Relaxed structures: amorphous Ag24Si22S54

A learned potential made each cell by melting and quenching, and DFT then relaxed it at 0 K.

A cell of the glass, with its volume free (24 Ag, 54 S and 22 Si atoms), relaxed in r2SCAN+rVV10:
100
Lattice="12.9544 0 0 0 12.9544 0 0 0 12.9544" pbc="T T T"
S 8.571 2.422 0.014
Ag 1.34 12.395 0.035
Si 9.005 4.431 0.133
Ag 3.556 2.773 0.157
S 11.107 4.357 0.406
S 6.03 7.92 0.359
Ag 12.845 10.097 0.527
S 1.147 5.425 0.627
S 11.164 0.238 0.944
Si 9.836 11.669 1.406
S 11.892 7.619 1.485
S 7.725 12.028 1.466
S 7.787 5.332 1.664
Ag 2.365 10.424 1.783
S 0.571 2.133 2.343
Ag 10.836 2.321 2.296
S 3.456 4.218 2.288
Si 0.634 6.569 2.391
Ag 6.863 8.787 2.465
Ag 0.315 12.017 2.525
S 3.602 0.555 2.555
S 6.666 2.271 2.959
S 4.572 10.233 3.145
Si 7.14 0.159 3.214
S 1.956 8.015 3.181
S 10.841 10.9 3.183
Si 1.7 3.575 3.292
Ag 3.937 6.576 3.251
Si 4.996 12.228 3.615
S 9.743 3.854 3.907
S 0.301 5.141 3.954
Ag 8.331 6.244 4.27
Si 8.256 2.495 4.377
Si 2.75 0.714 4.533
Ag 4.928 3.565 4.459
S 10.542 7.564 4.467
S 7.744 9.787 4.504
S 8.771 0.436 4.59
Ag 12.402 1.589 4.584
Si 9.811 9.634 4.555
S 5.838 6.034 4.805
Ag 2.66 10.48 4.827
S 1.021 12.545 4.973
S 2.532 2.76 5.175
Ag 1.285 8.099 5.521
S 4.442 12.854 5.605
S 7.482 3.462 6.172
S 11.828 3.004 6.531
Ag 7.578 8.231 6.52
S 10.614 10.05 6.512
Ag 9.829 4.627 6.579
Si 10.764 7.906 6.611
Si 4.951 6.505 6.671
S 5.056 8.65 6.652
S 3.002 5.615 6.772
Ag 12.724 5.143 7.045
S 2.074 9.982 7.274
S 12.691 7.494 7.398
S 7.299 0.179 7.624
S 9.27 6.811 7.635
Si 6.801 2.23 7.774
S 4.637 2.402 7.858
S 10.66 0.267 8.032
Si 3.894 9.622 8.227
Si 12.06 1.866 8.267
Si 3.954 4.379 8.288
S 1.13 1.124 8.492
S 5.688 5.629 8.512
Ag 0.492 11.374 8.599
S 5.095 11.304 8.723
Si 8.808 0.723 9.033
S 8.129 2.734 9.401
Ag 12.457 8.839 9.602
S 8.765 9.552 9.706
S 2.401 4.279 9.82
S 3.84 8.27 9.904
S 11.957 3.023 10.057
Si 1.149 2.446 10.23
Ag 9.943 7.453 10.275
Ag 1.72 6.882 10.436
Si 4.393 12.096 10.619
S 11.993 11.035 10.661
S 2.33 11.413 10.724
S 4.629 1.134 10.883
S 12.191 6.528 10.856
Si 9.907 10.829 10.91
S 8.787 12.719 10.94
S 8.397 5.729 11.477
Ag 7.092 9.279 11.471
Si 3.334 9.677 11.494
Ag 10.712 1.527 11.714
Ag 6.315 2.387 12.104
S 5.208 4.793 12.056
S 1.38 1.889 12.182
S 5.058 10.775 12.194
Ag 3.546 6.447 12.778
S 2.21 8.532 12.757
Si 6.729 6.001 12.87
Si 12.201 6.137 12.911
S 9.796 10.031 12.946

A cell of the glass, with its volume free (24 Ag, 54 S and 22 Si atoms), relaxed in r2SCAN+rVV10:
100
Lattice="12.8107 0 0 0 12.8107 0 0 0 12.8107" pbc="T T T"
S 1.754 3.753 0.384
S 10.432 7.08 1.004
Ag 8.913 9.165 0.964
S 10.355 11.359 1.012
Ag 5.039 1.059 1.156
Si 8.378 2.323 1.212
Ag 12.379 2.778 1.396
S 6.555 3.243 1.356
Si 8.973 5.508 1.35
Ag 5.615 7.104 1.513
S 1.071 0.393 1.648
S 2.526 7.658 1.634
Si 0.587 8.673 1.691
S 6.449 9.532 1.825
S 9.992 3.622 1.899
Si 11.876 7.142 2.596
S 8.157 0.711 2.663
S 0.112 5.287 2.661
S 7.6 5.992 2.847
Si 9.707 12.035 2.84
Ag 2.259 2.459 2.893
S 3.56 10.938 2.928
Si 2.083 6.108 3.047
Si 1.577 11.736 3.023
S 3.643 4.77 3.122
S 0.238 10.116 3.264
S 4.539 1.442 3.576
Ag 8.602 8.001 3.842
Ag 6.676 3.78 3.985
S 8.786 10.501 4.131
S 11.143 12.619 4.337
Si 4.068 12.408 4.389
S 11.065 7.631 4.451
S 5.226 7.58 4.6
S 0.435 2.701 4.725
S 1.632 7.091 4.912
Ag 10.89 5.252 4.997
Ag 6.404 9.67 4.994
Ag 7.14 1.137 5.193
S 1.928 12.354 5.157
Ag 3.744 3.711 5.386
S 9.454 3.38 5.465
Si 10.008 11.369 5.723
Si 3.574 7.564 5.776
S 5.448 11.842 5.816
Ag 0.625 9.817 5.947
Ag 0.962 4.827 5.99
Si 1.151 1.422 6.2
Ag 10.603 1.514 6.52
S 6.238 3.269 6.479
S 8.25 6.227 6.655
S 11.131 9.966 6.832
S 8.658 12.548 6.79
S 2.985 9.348 6.924
Si 8.118 4.051 6.95
S 2.852 2.159 7.21
Ag 10.863 7.287 7.193
S 3.58 6.16 7.431
S 12.62 0.589 7.583
Ag 4.17 0.156 7.742
S 11.948 4.901 7.758
S 7.335 9.153 8.103
Si 2.656 7.815 8.389
Si 7.844 7.105 8.535
Ag 11.358 2.652 8.936
S 0.58 7.716 8.856
S 8.92 3.556 8.988
Ag 11.983 10.957 9.025
Si 0.282 5.612 9.347
Ag 8.499 12.699 9.262
S 6.323 5.921 9.404
S 6.459 1.402 9.523
S 5.064 11.319 9.497
Ag 1.984 1.014 9.567
S 9.611 7.54 9.686
S 2.006 4.429 9.781
Si 8.542 9.422 9.9
S 1.622 11.218 9.945
S 3.714 8.178 10.19
S 9.808 10.986 10.402
Si 3.414 10.298 10.494
Si 7.548 2.958 10.618
Si 5.384 0.133 10.902
S 12.63 1.897 10.942
S 12.166 5.47 11.272
Si 0.723 3.781 11.427
Si 6.63 5.046 11.38
S 7.212 8.866 11.539
S 3.662 1.014 11.656
Ag 1.728 7.407 11.795
S 8.917 1.877 11.956
S 8.559 5.627 12.072
Ag 4.163 3.318 12.296
S 4.908 5.638 12.374
Ag 1.095 11.659 12.501
S 6.71 12.275 12.459
Ag 11.413 0.458 12.61
S 0.158 9.283 12.573
S 3.887 10.268 12.568
Si 6.049 10.249 12.736

A cell of the glass, with its volume free (24 Ag, 54 S and 22 Si atoms), relaxed in r2SCAN+rVV10:
100
Lattice="12.9008 0 0 0 12.9008 0 0 0 12.9008" pbc="T T T"
S 7.269 9.042 0.019
S 3.891 7.911 0.176
Si 6.993 4.61 0.42
S 1.957 10.794 0.645
S 7.874 12.358 0.673
S 2.923 4.422 0.827
Si 2.002 8.651 0.826
Si 3.858 11.737 0.783
S 11.122 10.707 0.999
Ag 9.168 5.529 1.271
Ag 6.903 7.029 1.322
S 3.582 0.753 1.439
Si 7.027 10.499 1.438
Si 9.516 11.67 1.918
Si 11.257 1.994 2.036
S 6.13 3.329 1.994
S 0.381 1.86 2.232
Ag 1.37 5.573 2.226
S 5.013 10.535 2.186
Ag 7.513 1.342 2.701
S 1.43 7.996 2.69
S 10.169 3.647 2.915
Ag 11.883 8.958 2.913
S 10.025 0.493 3.13
S 10.401 6.938 3.139
S 5.438 6.525 3.216
S 8.328 10.406 3.201
Ag 1.989 12.683 3.282
Si 5.519 4.46 3.731
S 3.652 3.45 4.043
Ag 3.443 8.008 4.137
S 0.371 10.819 4.104
S 5.592 0.534 4.245
Si 11.04 5.207 4.254
S 0.292 4.852 4.393
Ag 0.546 2.211 4.683
Ag 4.348 11.322 4.683
Ag 9.279 8.286 4.919
Ag 11.871 12.664 4.922
Si 4.214 1.774 5.216
Ag 6.126 7.807 5.226
S 6.868 4.637 5.441
S 2.439 0.789 5.807
S 3.277 6.045 5.868
Si 1.116 9.858 5.861
S 0.138 7.872 5.959
S 3.178 9.701 6.041
S 10.046 5.038 6.056
Si 1.239 5.979 6.137
S 6.579 9.953 6.3
S 8.202 1.527 6.391
Ag 6.457 12.541 6.487
S 9.775 11.624 6.681
S 11.724 1.566 6.757
Si 6.816 3.11 6.973
Ag 1.852 2.766 7.147
S 4.851 2.375 7.186
S 0.298 11.219 7.299
Ag 11.237 6.805 7.405
S 9.297 8.371 7.42
Si 9.928 0.738 7.519
Ag 4.093 7.403 7.641
Ag 11.453 3.92 7.849
S 0.908 4.847 7.87
Si 6.193 10.081 8.345
Si 9.676 10.238 8.3
S 4.802 11.81 8.493
S 7.208 3.937 8.905
Ag 12.887 1.158 8.995
S 5.614 8.274 9.276
Si 0.276 10.627 9.327
S 1.765 8.988 9.38
Ag 8.014 7.419 9.462
S 9.998 0.823 9.569
S 7.941 10.684 9.573
S 12.135 6.884 9.771
S 11.118 10.184 9.9
Ag 7.683 0.263 9.986
S 10.48 3.896 10.199
Si 5.328 0.023 10.303
Si 6.641 2.421 10.394
S 2.587 5.937 10.518
S 0.941 12.207 10.487
S 4.519 1.97 10.602
Si 1.076 7.421 10.662
S 0.769 2.724 10.888
Ag 3.883 9.267 10.886
Si 10.924 5.775 11.122
S 9.228 6.871 11.521
Si 11.859 3.208 11.721
S 5.593 5.365 11.738
S 4.924 11.418 11.802
S 7.728 2.875 12.153
Ag 12.193 12.404 12.324
Si 3.623 5.826 12.42
S 0.326 8.125 12.5
Ag 9.848 9.029 12.625
Ag 2.061 1.956 12.813
S 10.782 1.656 12.85
S 11.889 5.028 12.893

A cell of the glass, with its volume free (24 Ag, 54 S and 22 Si atoms), relaxed in r2SCAN+rVV10:
100
Lattice="12.9128 0 0 0 12.9128 0 0 0 12.9128" pbc="T T T"
Si 1.982 1.863 0.184
Ag 0.693 4.639 0.442
Si 1.019 10.474 0.43
Ag 5.742 10.657 0.466
Ag 4.865 5.231 0.645
S 7.177 8.351 0.706
Si 9.151 9.178 0.894
Si 0.009 0.802 0.977
S 6.952 12.813 1.016
S 2.698 3.567 1.119
Ag 9.544 0.313 1.412
Ag 3.046 0.002 1.616
S 10.763 7.988 1.576
Si 10.614 5.828 1.715
S 1.165 8.682 1.694
Si 3.228 8.13 1.762
Si 7.849 3.482 1.955
S 0.128 11.807 1.974
S 8.534 5.512 2.086
S 12.443 2.318 2.395
S 9.316 10.729 2.381
S 5.85 3.794 2.518
S 4.142 9.998 2.522
Ag 5.588 1.238 2.77
S 8.954 2.121 3.147
Ag 1.234 5.597 3.121
S 3.473 6.573 3.135
S 11.752 5.441 3.422
S 2.732 1.146 3.716
S 7.055 8.72 3.995
Si 0.859 2.045 4.081
Ag 11.216 11.888 4.09
Si 8.859 9.825 4.332
Si 5.417 10.011 4.317
Ag 2.769 11.522 4.259
Ag 7.833 0.326 4.488
S 5.567 12.058 4.504
Ag 10.444 3.562 4.552
S 9.992 8.036 4.823
Ag 6.468 4.903 4.906
S 12.052 1.095 5.151
S 1.343 3.767 5.174
Ag 2.282 7.426 5.18
S 12.812 10.159 5.389
S 5.845 2.457 5.612
S 9.149 11.367 5.645
Ag 3.842 3.985 5.769
S 4.249 9.245 5.979
Si 11.529 8.59 6.119
S 0.047 6.977 6.356
S 6.842 6.707 6.621
Ag 12.135 4.459 6.732
S 9.587 4.69 6.702
S 2.387 12.149 6.707
Ag 2.09 1.718 6.86
Si 4.957 7.484 7.083
S 3.423 6.064 7.152
Si 0.767 11.009 7.215
Si 11.813 1.08 7.316
S 9.679 1.232 7.48
Si 5.912 1.997 7.632
S 6.219 12.812 7.694
S 0.058 2.525 8.237
Si 9.329 3.232 8.203
Ag 8.922 6.697 8.248
S 11.009 8.685 8.213
S 12.03 12.014 8.216
Si 0.119 7.857 8.373
S 3.971 2.456 8.454
S 1.511 9.451 8.5
Ag 5.919 5.299 8.666
S 7.771 10.24 8.681
S 7.226 3.115 8.872
S 4.847 8.025 9.21
Si 6.918 12.036 9.53
S 0.483 6.333 9.74
Si 6.3 9.362 9.965
S 10.101 3.678 10.055
Ag 10.959 6.057 10.338
Ag 11.953 2.04 10.523
Si 4.018 2.757 10.585
S 8.26 0.341 10.666
S 5.349 11.137 10.702
Ag 12.119 12.033 10.729
S 8.488 6.653 10.767
S 4.43 4.768 10.914
S 2.022 1.948 10.977
Ag 2.26 6.954 11.305
Ag 6.895 4.846 11.429
Si 7.756 8.474 11.524
S 4.983 1.283 11.786
S 12.756 9.85 11.763
S 9.344 9.911 11.823
Si 7.061 1.154 12.269
S 11.324 0.738 12.529
Ag 12.572 7.376 12.46
S 2.704 11.494 12.628
S 8.104 2.992 12.734
S 11.327 5.021 12.817
S 4.048 7.639 12.803

A cell of the glass, with its volume free (24 Ag, 54 S and 22 Si atoms), relaxed in r2SCAN+rVV10:
100
Lattice="12.8974 0 0 0 12.8974 0 0 0 12.8974" pbc="T T T"
Si 4.535 5.352 0.086
Ag 3.821 8.765 0.381
S 2.936 6.571 0.606
Ag 0.352 6.377 0.736
Si 9.635 7.297 0.658
Si 1.425 11.945 0.659
S 12.546 0.094 0.844
Ag 1.062 2.572 0.85
Ag 11.108 10.782 0.869
Ag 6.747 11.388 0.973
S 6.136 1.24 1.19
Ag 8.594 1.396 1.244
S 10.408 3.049 1.229
Ag 8.077 4.116 1.195
S 11.448 8.247 1.165
S 3.246 12.874 1.275
S 1.407 9.906 1.41
S 5.855 5.105 1.668
S 8.955 6.395 2.481
S 12.444 4.938 2.845
S 9.653 12.568 2.857
S 2.38 2.797 2.997
Ag 5.116 10.663 2.998
Si 7.804 11.335 3.139
Ag 5.918 2.375 3.346
S 5.836 8.193 3.277
Ag 4.036 4.66 3.413
S 1.642 7.51 3.485
Si 7.919 7.857 3.644
Si 1.441 9.651 3.575
S 9.041 9.639 3.736
Si 0.655 3.434 3.934
S 12.344 1.692 4.212
S 2.985 10.855 4.285
Si 0.181 6.213 4.397
S 12.506 10.268 4.493
S 7.209 12.627 4.833
Si 9.315 0.324 4.906
S 9.806 4.134 4.93
S 11.315 7.073 5.146
Si 10.561 2.302 5.268
S 4.056 6.282 5.386
Si 5.667 7.551 5.358
S 5.952 3.423 5.526
S 7.72 6.879 5.529
S 1.02 4.677 5.686
Si 12.273 8.752 5.98
S 10.158 11.87 6.317
S 3.442 1.563 6.511
Ag 8.082 4.168 6.673
Ag 3.015 10.056 6.671
Ag 5.492 11.752 6.65
S 1.271 8.13 6.773
S 0.737 12.452 6.761
S 5.606 9.091 6.857
Si 5.356 2.321 7.187
Si 11.671 0.012 7.421
S 11.074 2.07 7.42
S 10.778 9.108 7.472
Ag 3.499 5.415 7.591
S 6.884 1.031 7.862
Si 2.31 0.462 8.006
Ag 0.194 3.635 8.188
Ag 4.188 8.044 8.507
S 3.478 11.687 8.579
S 12.129 5.926 8.746
Si 0.737 7.324 8.743
Ag 7.22 7.807 8.703
S 7.81 5.376 8.808
S 4.733 3.622 8.87
Ag 8.642 2.344 9
Si 11.549 9.997 9.222
S 1.434 1.775 9.442
Ag 6.109 12.072 9.442
S 11.382 12.115 9.446
S 2.523 6.667 9.649
Ag 9.886 6.659 9.635
S 7.572 10.104 9.571
S 0.604 9.263 9.756
Si 6.284 4.596 10.049
Ag 2.13 4.158 10.225
S 10.648 2.774 10.534
S 10.497 8.98 10.77
S 4.708 0.697 10.984
S 5.485 6.197 11.174
Si 8.629 9.892 11.338
Ag 9.684 0.72 11.376
Ag 12.728 1.183 11.418
S 7.111 3.117 11.385
S 1.914 11.594 11.513
S 9.69 5.711 12.065
S 0.148 4.313 12.185
Ag 0.155 8.774 12.165
S 5.129 10.448 12.234
Si 5.421 2.187 12.34
Si 10.966 3.924 12.316
Si 3.847 12.095 12.263
S 3.682 3.441 12.416
S 8.976 11.63 12.509
S 7.96 8.446 12.825

A cell of the glass, with its volume free (24 Ag, 54 S and 22 Si atoms), relaxed in r2SCAN+rVV10:
100
Lattice="12.8319 0 0 0 12.8319 0 0 0 12.8319" pbc="T T T"
S 6.183 2.067 0.129
Ag 9.295 5.221 0.124
S 6.791 5.613 0.089
Ag 0.716 6.966 0.061
S 8.022 8.637 0.145
S 12.073 12.576 0.077
Si 3.132 9.327 0.317
S 9.584 2.748 0.439
S 8.466 12.27 0.915
Si 12.59 10.737 1.049
S 10.848 9.59 1.466
S 2.699 0.204 2.017
Ag 12.503 3.755 1.989
S 3.77 4.508 2.25
S 5.707 7.565 2.292
Ag 4.585 2.044 2.359
S 3.182 9.379 2.491
S 0.615 5.941 2.573
S 11.521 1.573 2.67
Si 8.188 12.51 3.024
S 9.772 4.633 3.112
Si 2.477 11.289 3.076
S 0.311 10.897 3.189
S 6.19 11.565 3.182
Si 4.992 5.993 3.313
Ag 1.25 1.645 3.466
S 7.986 1.728 3.608
Ag 0.798 8.333 3.619
Si 9.981 2.588 3.687
Si 2.193 5.052 3.656
S 8.742 7.572 3.652
Ag 6.289 9.119 4.097
S 9.636 11.457 4.126
S 6.477 4.73 4.238
Si 8.406 5.656 4.416
Ag 10.986 7.375 4.489
Ag 11.962 12.802 4.718
S 3.416 6.505 4.757
S 4.645 1.462 4.9
S 1.647 3.569 5.024
Si 5.194 12.28 4.952
S 3.309 11.171 5.153
Ag 8.868 9.419 5.486
S 10.835 2.659 5.64
S 0.022 7.106 5.944
Ag 2.513 0.987 6.118
Ag 6.398 2.752 6.104
Ag 3.781 8.769 6.102
Ag 9.182 12.407 6.354
S 8.805 5.521 6.539
S 6.411 8.531 6.57
S 0.286 10.2 6.646
Ag 0.096 4.659 6.723
S 6.454 12.066 6.671
S 0.221 0.696 6.866
Si 9.752 3.705 7.129
Ag 3.433 6.151 7.43
S 8.362 1.995 7.543
Si 12.263 8.427 7.501
S 10.056 8.579 7.582
S 5.276 4.405 7.673
Si 6.137 10.229 7.775
Si 12.666 11.804 7.962
S 10.535 11.972 8.412
Ag 6.036 6.824 8.544
S 2.364 2.847 8.597
S 11.199 4.131 8.565
Ag 2.547 8.38 8.675
S 4.244 10.398 8.7
Si 4.405 3.25 9.148
Si 9.662 10.076 9.071
S 5.384 1.314 9.279
Ag 1.313 5.827 9.286
S -0.001 8.006 9.42
S 7.575 10.488 9.365
Si 7.45 1.907 9.524
S 0.95 11.333 9.741
S 8.231 6.992 9.849
S 12.281 1.548 10.131
Ag 10.525 5.968 10.056
S 7.698 3.863 10.22
Ag 3.839 6.546 10.265
Si 1.315 2.573 10.475
Ag 4.077 12.267 10.612
S 8.483 0.513 10.729
Ag 5.189 8.894 10.657
S 10.564 10.102 10.983
S 4.281 4.116 11.121
Si 0.474 0.005 11.184
S 0.896 4.377 11.439
Si 6.956 7.431 11.456
S 2.29 1.07 11.691
Si 6.307 3.906 11.822
Ag 11.495 3.464 11.994
S 11.092 6.798 12.381
Si 10.064 8.653 12.491
S 1.06 9.761 12.55
S 4.592 10.645 12.495
S 3.202 7.3 12.62
Si 8.221 1.311 12.713
